Relaxed structures from a DFT study of GaMe3 adsorbed on Co(0001), with a full layer of H in fcc hollows

They can include metastable forms and reference structures, such as a clean host or a free molecule. Learned potentials proposed many of the starting structures, and made any amorphous part.

A slab (C3Co64GaH25, net moment 115.7 μB), relaxed in r2SCAN+rVV10 with the first 32 atoms held:
93
Lattice="9.8533 0 0 -4.9267 8.5332 0 0 0 28" pbc="T T F"
Co 0 1.422 5
Co 2.463 1.422 5
Co 4.927 1.422 5
Co 7.39 1.422 5
Co -1.232 3.555 5
Co 1.232 3.555 5
Co 3.695 3.555 5
Co 6.158 3.555 5
Co -2.463 5.689 5
Co 0 5.689 5
Co 2.463 5.689 5
Co 4.927 5.689 5
Co -3.695 7.822 5
Co -1.232 7.822 5
Co 1.232 7.822 5
Co 3.695 7.822 5
Co 1.232 0.711 7.001
Co 3.695 0.711 7.001
Co 6.158 0.711 7.001
Co 8.622 0.711 7.001
Co 0 2.844 7.001
Co 2.463 2.844 7.001
Co 4.927 2.844 7.001
Co 7.39 2.844 7.001
Co -1.232 4.978 7.001
Co 1.232 4.978 7.001
Co 3.695 4.978 7.001
Co 6.158 4.978 7.001
Co -2.463 7.111 7.001
Co 0 7.111 7.001
Co 2.463 7.111 7.001
Co 4.927 7.111 7.001
Co -0.025 1.437 9.054
Co 2.441 1.435 9.051
Co 4.903 1.437 9.054
Co 7.365 1.434 9.051
Co -1.254 3.57 9.053
Co 1.208 3.567 9.054
Co 3.67 3.57 9.053
Co 6.135 3.569 9.053
Co -2.487 5.7 9.053
Co -0.024 5.704 9.051
Co 2.44 5.702 9.052
Co 4.903 5.702 9.054
Co -3.718 7.836 9.053
Co -1.256 7.835 9.054
Co 1.209 7.835 9.053
Co 3.673 7.837 9.053
Co 1.197 0.729 11.028
Co 3.689 0.722 11.039
Co 6.124 0.712 11.043
Co 8.601 0.725 11.04
Co -0.024 2.857 11.039
Co 2.438 2.86 11.04
Co 4.898 2.867 11.022
Co 7.376 2.861 11.027
Co -1.254 4.992 11.039
Co 1.211 4.98 11.026
Co 3.671 4.99 11.045
Co 6.133 4.99 11.04
Co -2.488 7.113 11.021
Co -0.032 7.14 11.046
Co 2.451 7.125 11.018
Co 4.904 7.127 11.043
H 2.437 0.014 11.913
H 6.142 2.148 11.919
H 1.21 6.407 11.914
H 4.909 0.009 12.027
H 7.371 0.017 11.955
H 9.834 0.009 11.973
H 1.215 2.145 11.965
H 3.67 2.145 11.955
H 8.601 2.142 11.967
H -0.023 4.28 11.963
H 2.446 4.279 11.972
H 4.908 4.28 11.968
H 7.369 4.279 11.961
H -1.246 6.407 11.965
H 3.678 6.408 11.965
H 6.136 6.411 11.963
H 2.534 0.885 14.29
H 6.945 1.604 14.284
H 5.416 2.507 14.301
H 0.438 5.955 14.286
H 1.984 6.831 14.289
H -2.408 7.642 14.286
Ga 0.021 8.504 14.556
C 5.949 1.655 14.726
C 0.982 6.795 14.721
C -1.939 8.525 14.723
H 6.077 1.851 15.797
H 1.096 6.59 15.792
H -2.176 8.525 15.793

A slab (C3Co64GaH25, net moment 115.7 μB), relaxed in r2SCAN+rVV10 with the first 32 atoms held:
93
Lattice="9.8533 0 0 -4.9267 8.5332 0 0 0 28" pbc="T T F"
Co 0 1.422 5
Co 2.463 1.422 5
Co 4.927 1.422 5
Co 7.39 1.422 5
Co -1.232 3.555 5
Co 1.232 3.555 5
Co 3.695 3.555 5
Co 6.158 3.555 5
Co -2.463 5.689 5
Co 0 5.689 5
Co 2.463 5.689 5
Co 4.927 5.689 5
Co -3.695 7.822 5
Co -1.232 7.822 5
Co 1.232 7.822 5
Co 3.695 7.822 5
Co 1.232 0.711 7.001
Co 3.695 0.711 7.001
Co 6.158 0.711 7.001
Co 8.622 0.711 7.001
Co 0 2.844 7.001
Co 2.463 2.844 7.001
Co 4.927 2.844 7.001
Co 7.39 2.844 7.001
Co -1.232 4.978 7.001
Co 1.232 4.978 7.001
Co 3.695 4.978 7.001
Co 6.158 4.978 7.001
Co -2.463 7.111 7.001
Co 0 7.111 7.001
Co 2.463 7.111 7.001
Co 4.927 7.111 7.001
Co -0.026 1.437 9.054
Co 2.438 1.437 9.053
Co 4.901 1.436 9.052
Co 7.364 1.439 9.052
Co -1.258 3.571 9.056
Co 1.206 3.571 9.053
Co 3.669 3.572 9.053
Co 6.133 3.57 9.053
Co -2.488 5.704 9.053
Co -0.027 5.703 9.052
Co 2.438 5.705 9.054
Co 4.9 5.704 9.053
Co -3.723 7.837 9.054
Co -1.257 7.838 9.052
Co 1.208 7.837 9.054
Co 3.669 7.837 9.055
Co 1.208 0.721 11.036
Co 3.668 0.726 11.044
Co 6.134 0.722 11.032
Co 8.596 0.721 11.036
Co -0.027 2.861 11.027
Co 2.443 2.862 11.036
Co 4.895 2.858 11.025
Co 7.368 2.869 11.042
Co -1.264 4.984 11.042
Co 1.211 4.995 11.036
Co 3.666 4.993 11.038
Co 6.139 4.991 11.033
Co -2.492 7.133 11.026
Co -0.019 7.129 11.028
Co 2.438 7.127 11.04
Co 4.9 7.128 11.038
H 1.215 2.143 11.943
H 6.136 2.146 11.936
H 4.904 4.282 11.948
H -1.253 6.414 11.929
H 2.444 0.014 11.97
H 4.903 0.015 11.963
H 7.368 0.015 11.967
H 9.831 0.016 11.968
H 3.672 2.144 11.967
H 8.591 2.136 11.953
H -0.019 4.294 11.956
H 2.439 4.278 11.969
H 7.369 4.281 11.993
H 1.21 6.411 11.964
H 3.674 6.413 11.964
H 6.134 6.411 11.953
H -0.064 1.752 14.318
H 0.934 3.222 14.301
H 5.732 3.589 14.288
H -0.494 6.197 14.319
H -2.266 6.328 14.301
H 6.499 1.988 14.366
Ga -1.564 3.85 14.606
C 0.059 2.747 14.749
C 6.521 3.004 14.765
C -1.418 5.807 14.75
H 0.27 2.617 15.816
H 6.282 2.942 15.833
H -1.41 6.055 15.818

A slab (C3Co64GaH25, net moment 98.7 μB), relaxed in rev-vdW-DF2 with the first 32 atoms held:
93
Lattice="9.8918 0 0 -4.9459 8.5665 0 0 0 28.1092" pbc="T T F"
Co 0 1.428 5.019
Co 2.473 1.428 5.019
Co 4.946 1.428 5.019
Co 7.419 1.428 5.019
Co -1.237 3.569 5.019
Co 1.237 3.569 5.019
Co 3.709 3.569 5.019
Co 6.182 3.569 5.019
Co -2.473 5.711 5.019
Co 0 5.711 5.019
Co 2.473 5.711 5.019
Co 4.946 5.711 5.019
Co -3.709 7.853 5.019
Co -1.237 7.853 5.019
Co 1.237 7.853 5.019
Co 3.709 7.853 5.019
Co 1.237 0.714 7.028
Co 3.709 0.714 7.028
Co 6.182 0.714 7.028
Co 8.656 0.714 7.028
Co 0 2.855 7.028
Co 2.473 2.855 7.028
Co 4.946 2.855 7.028
Co 7.419 2.855 7.028
Co -1.237 4.997 7.028
Co 1.237 4.997 7.028
Co 3.709 4.997 7.028
Co 6.182 4.997 7.028
Co -2.473 7.139 7.028
Co 0 7.139 7.028
Co 2.473 7.139 7.028
Co 4.946 7.139 7.028
Co -0.002 1.429 9.047
Co 2.472 1.429 9.049
Co 4.945 1.429 9.047
Co 7.417 1.428 9.048
Co -1.237 3.571 9.048
Co 1.235 3.569 9.047
Co 3.707 3.571 9.047
Co 6.181 3.571 9.047
Co -2.474 5.711 9.048
Co -0.002 5.712 9.048
Co 2.472 5.711 9.048
Co 4.945 5.712 9.049
Co -3.711 7.853 9.048
Co -1.238 7.853 9.047
Co 1.235 7.854 9.047
Co 3.709 7.854 9.047
Co 1.232 0.716 11.027
Co 3.71 0.716 11.028
Co 6.179 0.713 11.031
Co 8.655 0.715 11.03
Co -0.002 2.857 11.032
Co 2.471 2.858 11.031
Co 4.942 2.858 11.025
Co 7.419 2.858 11.025
Co -1.239 4.998 11.032
Co 1.235 4.995 11.026
Co 3.708 4.998 11.032
Co 6.181 4.998 11.032
Co -2.475 7.138 11.026
Co -0.003 7.141 11.029
Co 2.474 7.141 11.024
Co 4.944 7.14 11.032
H 2.465 0.003 11.937
H 6.178 2.145 11.935
H 1.231 6.425 11.934
H 4.944 0.002 11.963
H 7.414 0.006 11.951
H 9.887 0.003 11.956
H 1.233 2.144 11.954
H 3.703 2.146 11.95
H 8.649 2.143 11.953
H -0.005 4.288 11.954
H 2.467 4.287 11.956
H 4.942 4.285 11.955
H 7.414 4.286 11.955
H -1.24 6.428 11.953
H 3.703 6.427 11.954
H 6.178 6.429 11.954
H 2.775 1.021 14.364
H 7.212 1.644 14.354
H 5.69 2.589 14.393
H 0.579 6.05 14.383
H 2.158 6.896 14.361
H -2.226 7.796 14.39
Ga 5.175 0.05 14.697
C 3.197 0.118 14.828
C 6.223 1.729 14.825
C 1.161 6.871 14.824
H 2.936 0.142 15.9
H 6.381 1.939 15.896
H 1.297 6.644 15.895

A slab (C3Co64GaH25, net moment 100.6 μB), relaxed in vdW-DF2 with the first 32 atoms held:
93
Lattice="10.2031 0 0 -5.1016 8.8362 0 0 0 28.994" pbc="T T F"
Co 0 1.472 5.178
Co 2.55 1.472 5.178
Co 5.102 1.472 5.178
Co 7.652 1.472 5.178
Co -1.276 3.681 5.178
Co 1.276 3.681 5.178
Co 3.826 3.681 5.178
Co 6.377 3.681 5.178
Co -2.55 5.891 5.178
Co 0 5.891 5.178
Co 2.55 5.891 5.178
Co 5.102 5.891 5.178
Co -3.826 8.1 5.178
Co -1.276 8.1 5.178
Co 1.276 8.1 5.178
Co 3.826 8.1 5.178
Co 1.276 0.736 7.25
Co 3.826 0.736 7.25
Co 6.377 0.736 7.25
Co 8.928 0.736 7.25
Co 0 2.945 7.25
Co 2.55 2.945 7.25
Co 5.102 2.945 7.25
Co 7.652 2.945 7.25
Co -1.276 5.155 7.25
Co 1.276 5.155 7.25
Co 3.826 5.155 7.25
Co 6.377 5.155 7.25
Co -2.55 7.363 7.25
Co 0 7.363 7.25
Co 2.55 7.363 7.25
Co 5.102 7.363 7.25
Co -0.004 1.475 9.333
Co 2.548 1.475 9.333
Co 5.099 1.474 9.331
Co 7.65 1.474 9.332
Co -1.277 3.684 9.333
Co 1.272 3.682 9.333
Co 3.822 3.684 9.332
Co 6.374 3.684 9.333
Co -2.554 5.891 9.333
Co -0.003 5.892 9.333
Co 2.548 5.892 9.333
Co 5.099 5.893 9.335
Co -3.83 8.101 9.333
Co -1.279 8.102 9.331
Co 1.272 8.101 9.331
Co 3.824 8.102 9.333
Co 1.267 0.741 11.376
Co 3.825 0.739 11.376
Co 6.371 0.736 11.376
Co 8.924 0.739 11.382
Co -0.005 2.948 11.383
Co 2.546 2.949 11.381
Co 5.095 2.95 11.374
Co 7.651 2.95 11.376
Co -1.281 5.156 11.382
Co 1.271 5.154 11.376
Co 3.822 5.157 11.383
Co 6.372 5.157 11.382
Co -2.556 7.363 11.374
Co -0.007 7.369 11.376
Co 2.549 7.367 11.374
Co 5.096 7.366 11.383
H 2.542 0.006 12.252
H 5.093 0.006 12.285
H 7.643 0.007 12.27
H 10.195 0.005 12.275
H 1.269 2.214 12.273
H 3.816 2.212 12.269
H 6.37 2.214 12.252
H 8.918 2.213 12.274
H -0.009 4.425 12.274
H 2.542 4.423 12.275
H 5.094 4.422 12.274
H 7.644 4.423 12.274
H -1.282 6.631 12.27
H 1.266 6.631 12.253
H 3.816 6.632 12.274
H 6.369 6.634 12.274
H 2.641 0.965 14.84
H 7.084 1.71 14.848
H 5.548 2.61 14.838
H 0.404 6.326 14.849
H 1.952 7.206 14.842
H -2.474 8.021 14.848
Ga 5.077 0.056 15.222
C 3.058 0.074 15.312
C 6.1 1.795 15.311
C 0.97 7.136 15.314
H 2.763 0.081 16.366
H 6.244 2.054 16.366
H 1.118 6.882 16.368
